Relaxed structures from a DFT study of the reaction AsH3(g) + H* → AsH2* + H2(g) (exchange with a surface group; the two bonds swap partners) at a surface Si atom that is rebonded to a step on H-covered Si(001)-2×1 with rebonded SB steps

They can include metastable forms and reference structures, such as a clean host or a free molecule. Learned potentials proposed many of the starting structures, and made any amorphous part.

A slab (AsH93Si204), relaxed in r2SCAN+rVV10 with the first 128 atoms held:
298
Lattice="15.3748 0 0 0 30.7495 0 0 0 25" pbc="T T F"
H 1.922 0.789 6
H 5.766 0.789 6
H 9.609 0.789 6
H 13.453 0.789 6
H 1.922 3.055 6
H 5.766 3.055 6
H 9.609 3.055 6
H 13.453 3.055 6
H 1.922 4.633 6
H 5.766 4.633 6
H 9.609 4.633 6
H 13.453 4.633 6
H 1.922 6.899 6
H 5.766 6.899 6
H 9.609 6.899 6
H 13.453 6.899 6
H 1.922 8.476 6
H 5.766 8.476 6
H 9.609 8.476 6
H 13.453 8.476 6
H 1.922 10.742 6
H 5.766 10.742 6
H 9.609 10.742 6
H 13.453 10.742 6
H 1.922 12.32 6
H 5.766 12.32 6
H 9.609 12.32 6
H 13.453 12.32 6
H 1.922 14.586 6
H 5.766 14.586 6
H 9.609 14.586 6
H 13.453 14.586 6
H 1.922 16.164 6
H 5.766 16.164 6
H 9.609 16.164 6
H 13.453 16.164 6
H 1.922 18.43 6
H 5.766 18.43 6
H 9.609 18.43 6
H 13.453 18.43 6
H 1.922 20.007 6
H 5.766 20.007 6
H 9.609 20.007 6
H 13.453 20.007 6
H 1.922 22.273 6
H 5.766 22.273 6
H 9.609 22.273 6
H 13.453 22.273 6
H 1.922 23.851 6
H 5.766 23.851 6
H 9.609 23.851 6
H 13.453 23.851 6
H 1.922 26.117 6
H 5.766 26.117 6
H 9.609 26.117 6
H 13.453 26.117 6
H 1.922 27.695 6
H 5.766 27.695 6
H 9.609 27.695 6
H 13.453 27.695 6
H 1.922 29.961 6
H 5.766 29.961 6
H 9.609 29.961 6
H 13.453 29.961 6
Si 1.922 1.922 6.968
Si 5.766 1.922 6.968
Si 9.609 1.922 6.968
Si 13.453 1.922 6.968
Si 1.922 5.766 6.968
Si 5.766 5.766 6.968
Si 9.609 5.766 6.968
Si 13.453 5.766 6.968
Si 1.922 9.609 6.968
Si 5.766 9.609 6.968
Si 9.609 9.609 6.968
Si 13.453 9.609 6.968
Si 1.922 13.453 6.968
Si 5.766 13.453 6.968
Si 9.609 13.453 6.968
Si 13.453 13.453 6.968
Si 1.922 17.297 6.968
Si 5.766 17.297 6.968
Si 9.609 17.297 6.968
Si 13.453 17.297 6.968
Si 1.922 21.14 6.968
Si 5.766 21.14 6.968
Si 9.609 21.14 6.968
Si 13.453 21.14 6.968
Si 1.922 24.984 6.968
Si 5.766 24.984 6.968
Si 9.609 24.984 6.968
Si 13.453 24.984 6.968
Si 1.922 28.828 6.968
Si 5.766 28.828 6.968
Si 9.609 28.828 6.968
Si 13.453 28.828 6.968
Si 0 1.922 8.327
Si 3.844 1.922 8.327
Si 7.687 1.922 8.327
Si 11.531 1.922 8.327
Si 0 5.766 8.327
Si 3.844 5.766 8.327
Si 7.687 5.766 8.327
Si 11.531 5.766 8.327
Si 0 9.609 8.327
Si 3.844 9.609 8.327
Si 7.687 9.609 8.327
Si 11.531 9.609 8.327
Si 0 13.453 8.327
Si 3.844 13.453 8.327
Si 7.687 13.453 8.327
Si 11.531 13.453 8.327
Si 0 17.297 8.327
Si 3.844 17.297 8.327
Si 7.687 17.297 8.327
Si 11.531 17.297 8.327
Si 0 21.14 8.327
Si 3.844 21.14 8.327
Si 7.687 21.14 8.327
Si 11.531 21.14 8.327
Si 0 24.984 8.327
Si 3.844 24.984 8.327
Si 7.687 24.984 8.327
Si 11.531 24.984 8.327
Si 0 28.828 8.327
Si 3.844 28.828 8.327
Si 7.687 28.828 8.327
Si 11.531 28.828 8.327
Si 0 3.844 9.63
Si 3.844 3.844 9.63
Si 7.688 3.844 9.63
Si 11.531 3.844 9.63
Si 3.862 11.527 9.614
Si 7.667 11.526 9.615
Si 11.551 11.527 9.615
Si 15.355 11.526 9.616
Si 3.863 26.911 9.616
Si 7.668 26.911 9.615
Si 11.551 26.911 9.616
Si 15.355 26.911 9.616
Si 3.869 15.38 9.669
Si 7.663 15.38 9.669
Si 11.556 15.38 9.669
Si 15.35 15.38 9.669
Si 3.877 19.218 9.711
Si 7.654 19.218 9.711
Si 11.564 19.218 9.711
Si 15.342 19.218 9.711
Si 3.868 23.057 9.669
Si 7.662 23.056 9.669
Si 11.556 23.057 9.669
Si 15.35 23.057 9.669
Si 3.846 7.718 9.794
Si 7.685 7.718 9.794
Si 11.533 7.718 9.794
Si 15.373 7.718 9.794
Si 3.846 30.719 9.795
Si 7.686 30.719 9.795
Si 11.533 30.719 9.794
Si 15.373 30.719 9.795
Si 1.922 3.844 10.944
Si 5.766 3.844 10.945
Si 9.609 3.844 10.945
Si 13.453 3.844 10.944
Si 1.922 11.497 10.869
Si 9.609 11.499 10.867
Si 1.922 26.939 10.869
Si 9.609 26.94 10.869
Si 5.764 11.58 10.955
Si 13.453 11.58 10.958
Si 1.922 15.38 10.953
Si 9.61 15.38 10.953
Si 1.922 19.218 11.006
Si 9.609 19.218 11.006
Si 1.922 23.056 10.953
Si 9.609 23.056 10.953
Si 5.766 26.857 10.958
Si 13.453 26.857 10.958
Si 5.766 15.427 11.074
Si 13.453 15.427 11.073
Si 5.766 23.009 11.073
Si 13.453 23.008 11.073
Si 1.922 7.758 11.234
Si 5.766 7.777 11.244
Si 9.609 7.758 11.234
Si 13.453 7.777 11.245
Si 5.766 19.218 11.174
Si 13.453 19.218 11.174
Si 1.922 30.679 11.234
Si 5.766 30.659 11.245
Si 9.61 30.679 11.234
Si 13.453 30.659 11.245
Si 1.923 13.393 12.162
Si 9.611 13.393 12.162
Si 1.922 25.043 12.161
Si 9.61 25.043 12.161
Si 5.766 13.468 12.338
Si 13.453 13.47 12.338
Si 1.922 17.269 12.304
Si 9.61 17.268 12.304
Si 1.922 21.167 12.304
Si 9.609 21.167 12.304
Si 5.766 24.966 12.338
Si 13.453 24.966 12.338
Si 1.922 2.01 12.429
Si 5.765 2.004 12.426
Si 9.61 2.01 12.429
Si 13.453 2.003 12.427
Si 1.922 5.678 12.428
Si 5.766 5.685 12.427
Si 9.609 5.679 12.429
Si 13.453 5.684 12.426
Si 1.923 9.849 12.525
Si 9.607 9.851 12.521
Si 1.922 28.588 12.525
Si 9.609 28.588 12.525
Si 5.766 9.88 12.553
Si 13.452 9.879 12.559
Si 5.766 17.272 12.556
Si 13.453 17.272 12.556
Si 5.765 21.164 12.556
Si 13.453 21.164 12.556
Si 5.765 28.557 12.559
Si 13.453 28.557 12.559
Si -0.001 2.638 13.642
Si 3.845 2.639 13.642
Si 7.686 2.638 13.642
Si 11.533 2.639 13.641
Si 3.845 5.05 13.642
Si 7.686 5.049 13.642
Si 11.532 5.05 13.642
Si 15.373 5.049 13.641
Si 0.063 13.133 13.567
Si 3.783 13.131 13.568
Si 7.751 13.13 13.566
Si 11.469 13.132 13.569
Si 0.063 25.303 13.567
Si 3.781 25.303 13.567
Si 7.75 25.303 13.566
Si 11.469 25.302 13.567
Si 0.024 10.634 13.736
Si 3.823 10.632 13.736
Si 7.708 10.624 13.744
Si 11.506 10.633 13.736
Si 0.024 27.802 13.736
Si 3.82 27.802 13.736
Si 7.711 27.802 13.737
Si 11.508 27.801 13.736
Si 0.116 17.18 13.804
Si 3.728 17.18 13.803
Si 7.803 17.18 13.804
Si 11.416 17.179 13.804
Si 0.116 21.256 13.804
Si 3.729 21.256 13.804
Si 7.803 21.255 13.804
Si 11.416 21.256 13.804
Si 0.712 15.067 14.9
Si 3.133 15.067 14.9
Si 8.399 15.065 14.9
Si 10.82 15.066 14.901
Si 0.712 23.369 14.9
Si 3.133 23.369 14.901
Si 8.399 23.369 14.9
Si 10.82 23.369 14.9
H 0 2.113 15.04
H 3.845 2.113 15.04
H 7.686 2.112 15.039
H 11.531 2.113 15.039
H 0 5.575 15.039
H 3.844 5.577 15.04
H 7.687 5.572 15.041
H 11.532 5.576 15.04
Si 0.714 19.218 14.981
Si 3.129 19.218 14.98
Si 8.402 19.217 14.98
Si 10.817 19.218 14.98
H 0.04 10.142 15.145
H 3.803 10.138 15.145
H 11.494 10.139 15.145
H 0.039 28.293 15.146
H 3.804 28.294 15.145
H 7.727 28.293 15.146
H 11.492 28.292 15.146
H 7.519 8.434 15.585
As 7.865 9.858 15.996
H 6.406 10.179 16.278
H 0.228 15.067 16.313
H 3.617 15.067 16.313
H 7.915 15.066 16.313
H 11.303 15.067 16.315
H 0.228 23.369 16.313
H 3.617 23.369 16.314
H 7.915 23.369 16.313
H 11.304 23.369 16.314
H 0.222 19.219 16.391
H 3.622 19.217 16.39
H 7.909 19.218 16.39
H 11.31 19.219 16.391
